Relaxed structures from a DFT study of a free-standing (100) film of 6 cation layers cut from rutile (P42/mnm) TiO2; bare

They can include metastable forms, forms that only their symmetry keeps from distorting, and reference structures, such as a clean host or a free molecule. Many lattices were held, and may come from another functional. Learned potentials proposed many of the starting structures, and made any amorphous part.

A film (12 O and 6 Ti atoms), relaxed in r2SCAN+rVV10:
18
Lattice="2.9507 0 0 0 4.5839 0 0 0 27.4" pbc="T T F"
O 1.476 3.918 7.021
Ti 0.001 4.423 7.989
O 1.477 1.037 8.774
O 0.001 3.235 9.376
Ti 1.477 2.176 10.228
O 0.001 1.37 11.12
O 1.477 3.672 11.666
Ti 2.95 4.482 12.566
O 1.478 0.899 13.436
O 0.002 3.191 13.963
Ti 1.476 2.191 14.833
O 0.002 1.38 15.733
O 1.477 3.662 16.279
Ti 0.001 4.469 17.172
O 1.477 0.944 18.024
O 0.002 3.329 18.625
Ti 1.476 2.132 19.41
O 0.001 1.628 20.379
